Relaxed structures: amorphous Si56Y30Al14 oxide

A learned potential made each cell by melting and quenching, and DFT then relaxed it at 0 K.

A cell of the glass, with its volume free (Al5O64Si20Y11), relaxed in r2SCAN+rVV10:
100
Lattice="10.9266 0 0 0 10.9266 0 0 0 10.9266" pbc="T T T"
Si 4.773 3.799 0.173
O 10.756 8.841 0.204
Si 6.271 1.277 0.31
O 9.075 2.817 0.576
O 6.124 2.898 0.627
Al 4.814 9.652 0.606
O 0.725 1.955 0.657
Y 8.745 9.985 0.673
O 4.901 0.525 0.782
O 1.347 6.644 1.034
O 7.447 0.817 1.328
Si 7.288 6.442 1.427
O 4.083 4.217 1.569
O 8.035 5.003 1.641
Al 0.772 8.29 1.586
O 5.741 6.462 1.785
O 8.056 7.825 1.776
O 0.394 4.12 2.1
Si 0.759 2.576 2.183
O 5.327 9.266 2.171
O 1.987 9.177 2.44
Y 8.065 2.765 2.531
Al 4.39 5.676 2.495
O 9.614 10.28 2.749
O 10.294 1.93 2.835
O 10.728 7.6 2.88
Y 4.26 1.509 3.105
O 2.023 2.173 3.111
Y 0.881 5.807 3.2
O 2.953 6.377 3.151
O 5.999 2.955 3.561
Y 8.906 8.366 3.747
Si 5.5 9.433 3.73
Si 9.895 0.619 3.753
Si 2.554 9.398 3.913
O 2.819 0.048 4.091
O 5.048 5.392 4.141
O 5.57 0.088 4.163
O 4.069 8.719 4.237
O 8.461 1.183 4.277
O 6.812 8.816 4.416
Si 6.074 4.236 4.533
O 7.671 4.578 4.608
O 0.21 0.384 4.767
Al 1.863 1.331 4.999
O 1.727 8.61 5.109
Y 3.339 6.803 5.231
O 9.064 6.776 5.232
O 3.811 2.094 5.322
O 1.552 5.434 5.374
O 10.057 4.38 5.528
O 1.195 2.788 5.707
Si 8.718 5.272 5.691
O 9.151 9.524 5.735
Y 7.292 10.905 5.79
O 5.63 3.907 6.088
Si 0.688 4.23 6.051
Si 4.763 2.555 6.502
Y 0.312 9.722 6.467
O 2.03 0.308 6.575
O 5.02 6.944 6.619
O 4.171 9.56 6.847
O 5.934 1.571 7.074
O 8.043 5.523 7.149
Y 8.398 7.926 7.11
O 6.582 9.257 7.185
O 8.298 1.002 7.533
Si 5.226 8.358 7.478
Si 3.089 10.524 7.546
O 0.66 4.52 7.66
O 4.057 3.19 7.847
O 10.424 8.292 7.928
Y 5.907 5.181 8.037
Si 7.161 1.787 8.302
O 6.541 7.294 8.515
O 2.118 9.542 8.457
O 3.768 0.674 8.57
O 7.291 3.374 8.726
O 1.775 2.344 8.799
O 4.243 8.015 8.791
Si 3.361 2.184 8.97
Si 0.884 3.662 8.988
O 10.374 3.095 9.512
O 1.781 7.255 9.52
Si 2.867 8.477 9.488
Al 10.276 8.03 9.645
O 6.593 1.04 9.664
O 8.54 8.519 9.666
Si 7.058 7.891 9.922
O 5.146 4.905 10.022
O 1.562 4.639 10.101
O 10.381 6.236 10.06
Y 8.621 4.524 10.31
O 9.746 0.498 10.367
O 3.829 2.644 10.416
Si 1.067 6.129 10.478
O 6.244 9.058 10.634
O 7.369 6.455 10.666
Si 10.237 1.938 10.754
O 3.283 9.12 10.885

A cell of the glass, with its volume free (Al5O64Si20Y11), relaxed in r2SCAN+rVV10:
100
Lattice="10.8833 0 0 0 10.8833 0 0 0 10.8833" pbc="T T T"
Si 5.578 10.695 0.003
O 9.065 1.995 0.093
Y 7.536 3.998 0.183
O 7.149 0.175 0.273
O 0.541 5.033 0.294
Si 1.73 3.846 0.351
O 9.396 8.808 0.563
O 0.916 2.509 0.827
Si 8.181 1.085 1.175
Si 3.507 7.573 1.173
O 2.903 9.033 1.172
Y 0.802 9.475 1.158
O 4.684 0.345 1.317
O 9.141 4.426 1.583
O 5.965 4.931 1.63
Si 10.475 5.251 1.616
O 7.47 7.014 1.583
O 2.801 4.006 1.671
Si 8.824 7.912 1.744
O 7.253 2.22 1.944
O 2.389 6.595 1.857
Y 5.006 2.926 2.044
O 10.09 6.811 2.02
O 4.884 7.38 1.979
O 9.323 0.411 2.051
Si 6.126 6.404 2.311
Si 2.299 5.223 2.689
O 6.282 9.891 2.748
Si 4.874 10.605 2.836
O 0.682 4.952 2.854
O 8.716 8.565 3.234
O 0.54 10.213 3.247
O 3.765 9.758 3.615
Al 9.989 0.486 3.741
O 4.847 1.191 3.683
Al 7.52 9.693 3.927
O 5.697 3.61 4.011
O 3.241 5.231 3.989
O 6.065 6.324 3.965
O 10.287 2.176 4.226
Y 7.9 2.738 4.155
O 8.204 0.417 4.283
Y 9.934 6.504 4.437
O 9.053 4.481 4.626
Al 4.964 5.042 4.649
O 0.825 7.901 4.738
Si 0.695 9.518 4.761
Al 10.519 3.662 5.234
Si 3.505 9.683 5.242
Si 4.682 1.437 5.329
O 10.233 10.236 5.309
O 0.548 5.234 5.472
O 6.862 9.366 5.504
O 1.992 10.157 5.465
O 3.52 2.491 5.701
O 3.834 8.199 5.734
O 8.588 7.336 5.809
Y 2.332 6.392 5.935
O 4.406 10.851 5.937
O 6.053 1.924 6.008
Y 5.979 7.519 6.229
O 4.616 5.63 6.259
O 8.419 2.062 6.409
Y 8.491 10.696 6.521
O 10.709 3.232 6.912
O 7.047 4.212 7.042
Si 7.096 2.6 7.076
Si 2.924 2.771 7.224
O 2.432 4.316 7.282
Si 8.842 7.386 7.391
O 1.907 1.623 7.62
Al 0.166 1.771 7.81
O 0.771 9.011 7.759
O 7.469 6.601 7.875
O 8.556 8.9 7.914
O 9.955 0.454 8.038
O 10.121 6.651 7.972
O 4.28 2.822 8.243
O 2.123 6.707 8.201
O 5.079 7.458 8.303
Y 0.298 4.818 8.398
Si 7.388 5.082 8.401
O 6.768 2.089 8.58
Y 4.02 5.344 8.688
Si 1.74 8.238 8.755
O 3.148 9.073 8.994
O 8.685 4.583 9.223
Si 5.294 2.124 9.32
Y 10.147 9.535 9.254
O 0.071 2.662 9.364
O 6.136 4.942 9.406
Si 4.446 8.274 9.511
O 4.934 0.578 9.607
O 2.538 4.124 9.917
O 0.93 8.243 10.183
O 3.865 7.048 10.514
O 5.444 9.142 10.471
O 0.204 0.228 10.674
Si 10.702 1.794 10.698
O 5.472 2.81 10.764

A cell of the glass, with its volume free (Al5O66Si21Y11), relaxed in r2SCAN+rVV10:
103
Lattice="11.1216 0 0 0 11.1216 0 0 0 11.1216" pbc="T T T"
Si 6.42 2.653 0.046
O 9.485 7.194 0.106
O 2.901 8.322 0.182
O 9.36 0.857 0.442
Si 1.368 8.691 0.358
O 4.897 2.896 0.53
Si 10.897 6.372 0.553
O 2.213 2.693 0.898
O 7.361 6.278 0.998
O 7.497 3.279 1.078
Si 4.258 8.104 1.058
Y 9.734 3.058 1.223
O 1.155 10.054 1.204
O 0.595 7.554 1.26
O 7.843 10.239 1.301
O 10.551 5.135 1.516
Si 3.674 2.884 1.594
O 4.695 9.403 1.877
O 3.917 6.818 2.016
Y 8.589 8.199 2.061
Al 9.186 0.223 2.266
O 3.649 4.281 2.382
O 4.022 1.564 2.491
Y 5.885 10.99 2.566
Y 7.367 4.968 2.75
O 10.213 9.951 2.697
O 10.181 1.583 2.835
Si 0.768 10.07 2.805
Si 3.147 5.72 2.975
O 7.791 0.94 3.167
O 1.586 5.77 3.222
O 8.881 6.55 3.235
O 1.573 0.156 3.437
O 9.047 3.763 3.402
O 7.152 9.137 3.545
O 1.267 8.724 3.619
Al 3.024 0.987 3.831
Y 10.666 5.406 3.785
Al 8.897 2.095 4.002
O 5.938 4.157 4.14
O 6.337 6.668 4.102
O 4.446 11.075 4.393
O 3.848 5.898 4.481
O 2.473 2.368 4.734
Si 6.75 8.12 4.707
Si 5.387 5.463 4.826
O 10.518 7.494 4.981
Si 0.75 8.431 5.127
O 0.137 3.788 5.423
O 5.397 8.688 5.46
O 0.173 9.863 5.622
O 8.76 1.799 5.682
Si 4.858 10.249 5.735
Si 1.303 2.651 5.784
O 7.953 8.053 5.857
O 9.2 5.612 6.002
O 0.485 1.286 6.091
Si 9.378 7.227 6.168
O 1.675 7.675 6.182
O 5.531 5.816 6.375
O 3.455 9.906 6.458
O 5.985 10.998 6.579
Al 10.189 4.348 6.749
Si 0.229 10.986 6.763
O 6.794 3.109 6.936
Y 3.817 7.25 6.904
Si 8.174 2.269 7.111
O 1.913 3.136 7.186
O 9.932 7.831 7.543
Y 7.885 10.03 7.712
O 10.04 10.912 7.69
O 9.333 3.228 7.775
O 2.589 5.658 7.844
O 1.374 10.611 7.883
O 4.359 3.6 7.989
O 11.028 5.171 8.001
Si 2.959 10.127 8.041
O 7.691 1.065 8.108
Y 5.451 1.592 8.126
Si 2.82 4.081 8.139
Y 6.217 4.817 8.205
Y 0.894 7.215 8.38
O 2.88 8.576 8.501
O 3.887 0.146 8.653
O 4.949 6.619 8.75
O 6.29 8.942 8.68
O 7.306 6.663 9.538
Si 5.9 7.651 9.528
O 2.348 3.654 9.638
Al 10.583 4.569 9.556
O 6.476 3.131 9.653
O 8.539 10.261 9.849
Y 10.868 10.862 9.76
O 1.308 1.09 10.101
O 0.58 8.846 10.072
O 8.984 4.828 10.292
O 0.444 5.919 10.292
Si 1.533 2.593 10.54
O 11.103 3.206 10.552
Si 8.229 6.174 10.784
Si 8.011 0.017 11.063
O 6.666 0.97 11.111
O 5.431 7.86 11.062

A cell of the glass, with its volume free (Al5O64Si20Y11), relaxed in r2SCAN+rVV10:
100
Lattice="10.9438 0 0 0 10.9438 0 0 0 10.9438" pbc="T T T"
Si 10.522 7.646 0.192
O 9.36 4.365 0.466
Y 7.38 8.615 0.496
O 0.464 9 0.515
O 7.467 10.87 0.723
Si 1.84 9.692 0.909
O 5.198 9.084 1.098
O 9.256 1.938 1.188
O 3.262 4.16 1.241
O 10.153 6.935 1.608
O 5.087 1.179 1.731
Si 9.052 3.467 1.747
Y 5.99 5.046 1.824
O 7.492 6.769 1.825
O 2.711 8.564 1.752
O 1.967 0.026 1.889
O 7.447 3.44 2.126
Y 3.193 2.107 2.174
O 4.487 6.68 2.237
Si 4.29 8.278 2.158
Y 7.311 1.228 2.457
Si 8.91 7.134 2.615
O 8.718 8.781 2.82
Y 2.736 5.411 2.975
O 9.906 3.711 3.124
O 4.634 3.799 3.372
O 1.075 6.718 3.544
O 2.046 3.45 3.597
O 8.703 0.301 3.748
O 4.391 8.841 3.692
O 0.067 9.781 3.872
Y 2.1 9.943 3.947
O 9.027 6.385 4.016
Si 9.413 9.842 3.954
O 6.661 4.909 4.166
O 2.698 1.072 4.294
O 6.274 2.051 4.443
Si 5.726 3.626 4.548
Si 10.301 3.493 4.675
Si 1.947 2.41 4.831
O 6.213 10.414 4.88
O 0.357 2.243 4.98
Al 7.717 5.933 5.044
Al 5.564 8.791 5.048
Si 0.91 6.216 5.052
O 10.93 4.873 5.295
O 2.483 5.775 5.327
O 6.985 7.606 5.311
O 9.015 2.973 5.523
O 9.062 9.241 5.455
Si 6.182 0.88 5.645
O 5.341 3.78 6.097
O 0.455 7.387 6.12
O 2.637 2.878 6.235
O 4.513 8.172 6.306
O 2.207 9.519 6.273
Si 8.047 8.441 6.365
O 4.863 0.976 6.539
O 8.045 5.171 6.581
O 7.358 1.388 6.695
Si 8.9 2.015 6.833
Y 3.567 4.955 6.939
O 10.044 0.938 7.079
Si 1.043 8.529 7.095
O 7 9.311 7.188
Al 3.597 1.837 7.305
Si 3.437 8.862 7.28
O 8.77 7.426 7.403
Si 8.763 5.858 7.857
O 2.301 7.909 7.981
O 0.03 9.384 7.959
Y 6.456 3.356 8.07
O 5.342 5.591 8.058
O 2.64 0.752 8.24
O 8.691 2.929 8.184
O 10.255 5.401 8.313
O 4.218 3.082 8.401
O 4.329 9.56 8.419
Al 5.966 8.985 8.505
Al 10.372 10.918 8.48
O 2.119 5.327 8.562
O 7.702 5.481 9.077
Si 0.642 5.356 9.275
Si 6.151 6.001 9.375
O 8.977 0.401 9.476
O 6.194 7.601 9.603
Si 2.098 0.701 9.731
O 0.493 0.843 9.675
O 6.575 10.094 9.674
O 6.565 1.702 9.837
O 0.796 3.895 10.01
Si 7.524 0.425 10.102
Y 9.9 2.684 10.116
Y 3.146 3.964 10.125
O 0.537 6.621 10.292
O 9.177 8.129 10.421
O 2.575 10.202 10.453
O 5.554 5.092 10.573
O 2.948 1.736 10.691
Y 4.838 0.119 10.914

A cell of the glass, with its volume free (Al5O64Si20Y11), relaxed in r2SCAN+rVV10:
100
Lattice="10.9724 0 0 0 10.9724 0 0 0 10.9724" pbc="T T T"
O 3.399 5.305 0.347
O 2.312 8.264 0.33
O 5.998 7.996 0.495
O 7.145 0.1 0.695
O 5.173 1.717 0.663
O 10.23 9.234 0.836
Si 3.605 1.319 0.867
Y 9.218 1.261 0.882
O 6.173 4.326 1.191
O 2.649 2.578 1.284
Al 4.635 5.102 1.516
Si 6.098 7.63 2.036
O 3.593 0.257 2.082
O 8.334 2.949 2.139
O 0.284 6.972 2.198
Y 2.56 7.515 2.173
Si 10.804 8.533 2.194
O 4.805 6.674 2.303
O 7.49 6.904 2.425
O 10.864 1.467 2.498
Si 6.878 3.55 2.462
Y 6.052 0.273 2.582
O 1.159 9.349 2.648
Si 2.442 3.448 2.67
O 1.116 4.336 2.658
O 3.801 4.369 2.893
O 5.822 8.955 2.936
O 8.279 0.207 3.074
Y 1.605 0.431 3.223
O 5.922 2.44 3.185
O 9.594 8.76 3.232
O 9.508 5.304 3.369
Al 0.312 5.638 3.582
Si 8.055 5.949 3.627
O 6.972 4.688 3.677
Y 9.812 2.921 3.847
O 2.669 2.405 3.91
Si 8.995 10.07 3.973
O 3.297 8.543 4.169
O 1.609 6.621 4.359
Al 4.958 8.964 4.495
O 5.068 10.748 4.635
O 10.293 10.76 4.749
Y 4.649 3.338 4.78
O 8.037 6.738 5.016
O 7.934 9.409 4.981
O 0.111 4.289 5.095
Si 2.209 7.845 5.241
O 8.453 2.602 5.428
O 1 8.897 5.54
O 5.815 7.892 5.619
O 1.513 0.526 5.713
Si 7.47 8.069 5.762
Si 0.323 10.279 5.957
O 5.987 1.82 6.097
Si 5.383 0.281 6.176
O 4.422 4.832 6.482
O 3.048 7.59 6.546
O 3.081 2.669 6.576
Si 7.54 2.332 6.724
Si 0.226 4.679 6.672
O 3.899 0.286 6.844
Si 2.567 1.143 6.827
O 6.308 10.186 6.8
O 1.818 4.905 6.963
O 10.47 6.053 6.986
Si 3.182 4.171 7.287
O 8.02 8.061 7.257
O 10.659 10.369 7.382
O 8.224 1.148 7.613
O 7.173 3.608 7.63
Y 4.739 7.005 7.596
O 10.767 3.495 7.78
O 1.785 1.089 8.251
Y 10.233 1.291 8.413
Y 9.514 7.05 8.559
Y 7.385 10.044 8.587
O 2.599 9.582 8.819
O 3.444 4.15 8.894
O 5.639 8.516 8.909
O 2.879 6.677 9.105
O 5.915 0.512 9.296
O 6.109 6.1 9.492
O 0.171 8.349 9.478
Si 2.171 10.964 9.457
Al 10.636 4.043 9.571
Y 7.276 4.245 9.647
O 9.242 5.121 9.605
Al 2.037 8.144 9.632
O 9.343 10.605 9.805
Si 2.66 5.242 9.886
O 8.025 8.061 9.876
O 1.103 4.904 10
Si 6.475 7.622 9.967
O 10.275 2.477 10.269
Si 10.575 9.658 10.295
O 0.769 10.823 10.282
O 3.167 0.778 10.406
O 7.511 2.3 10.535
Si 6.391 1.139 10.648

A cell of the glass, with its volume free (Al5O66Si21Y11), relaxed in r2SCAN+rVV10:
103
Lattice="11.06 0 0 0 11.06 0 0 0 11.06" pbc="T T T"
O 8.542 1.52 0.018
O 6.084 0.462 0.067
O 2.446 1.733 0.05
Y 10.55 4.375 0.091
Si 10.754 7.8 0.112
Si 7.968 8.071 0.103
Si 6.933 1.826 0.335
O 6.467 5.258 0.298
Si 5.592 6.58 0.507
O 2.136 10.165 0.477
Si 1.49 0.562 0.577
O 4.014 3.689 0.77
O 9.294 7.753 0.998
O 6.708 7.709 1.091
O 0.684 7.825 1.372
O 4.507 9.181 1.359
O 4.514 6.159 1.696
Y 6.607 10.135 1.722
O 10.36 2.77 1.791
O 6.695 2.009 1.943
Si 4.32 4.586 2.064
O 10.076 5.298 2.149
O 1.187 0.728 2.19
Y 1.372 9.489 2.626
Si 9.62 3.89 2.754
Si 4.19 8.892 2.904
O 8.067 3.894 2.975
O 5.529 4.073 2.984
O 8.13 10.865 2.989
Al 0.262 1.914 3.12
O 3.037 4.377 3.096
Si 6.724 3.031 3.238
Y 9.793 7.204 3.241
O 10.277 9.352 3.164
O 3.023 7.9 3.398
O 3.493 10.358 3.406
O 5.683 8.813 3.56
O 3.968 1.905 3.87
Si 9.417 10.554 3.851
O 7.881 7.444 3.966
O 10.422 0.773 4.148
O 10.433 3.394 4.057
O 1.582 2.369 4.313
Si 3.013 3.181 4.265
Si 3.994 0.393 4.494
Si 6.455 7.769 4.613
O 6.773 2.453 4.732
O 5.495 0.07 4.867
O 1.168 5.268 4.926
O 5.408 6.614 4.9
Y 3.21 6.262 4.972
O 1.096 9.731 4.987
Si 11.015 4.306 5.303
O 9.703 5.358 5.349
O 9.011 10.101 5.373
O 3.546 3.997 5.553
O 3.094 0.336 5.885
Al 6.18 1.297 5.887
O 10.503 7.726 5.87
Y 0.795 0.839 6.003
O 6.785 8.668 6.015
Si 0.715 8.757 6.2
O 0.06 3.188 6.463
O 1.951 7.712 6.528
Si 7.865 9.837 6.461
Si 9.807 6.4 6.6
O 7.193 0.228 6.881
O 4.887 1.887 7.035
O 4.23 6.781 7.241
Si 3.52 0.996 7.447
O 8.443 6.656 7.41
O 0.275 9.832 7.372
O 2.091 1.821 7.52
Y 4.43 4.282 7.621
O 10.645 5.74 7.833
O 2.351 5.413 7.886
Si 2.721 7 7.876
O 8.529 9.353 7.869
Y 6.259 7.327 8.161
Y 1.11 3.707 8.335
O 6.213 5.061 8.472
Al 10.091 9.797 8.642
O 3.708 11.011 8.604
O 5.783 9.289 8.923
O 9.487 0.365 8.959
Al 9.277 6.16 9.06
O 2.48 7.961 9.098
O 3.455 3.283 9.232
Y 7.064 10.849 9.214
O 10.573 2.711 9.638
O 8.744 4.664 9.814
O 8.003 7.254 9.79
Al 7.003 4.464 9.912
O 10.586 8.93 10.04
Y 3.816 9.299 10.113
Si 9.915 1.347 10.183
O 6.533 2.816 10.216
O 4.947 7.188 10.241
O 10.63 6.41 10.331
Si 2.905 3.246 10.739
O 1.574 4.177 10.697
O 0.006 0.57 10.992
O 7.869 9.661 10.986
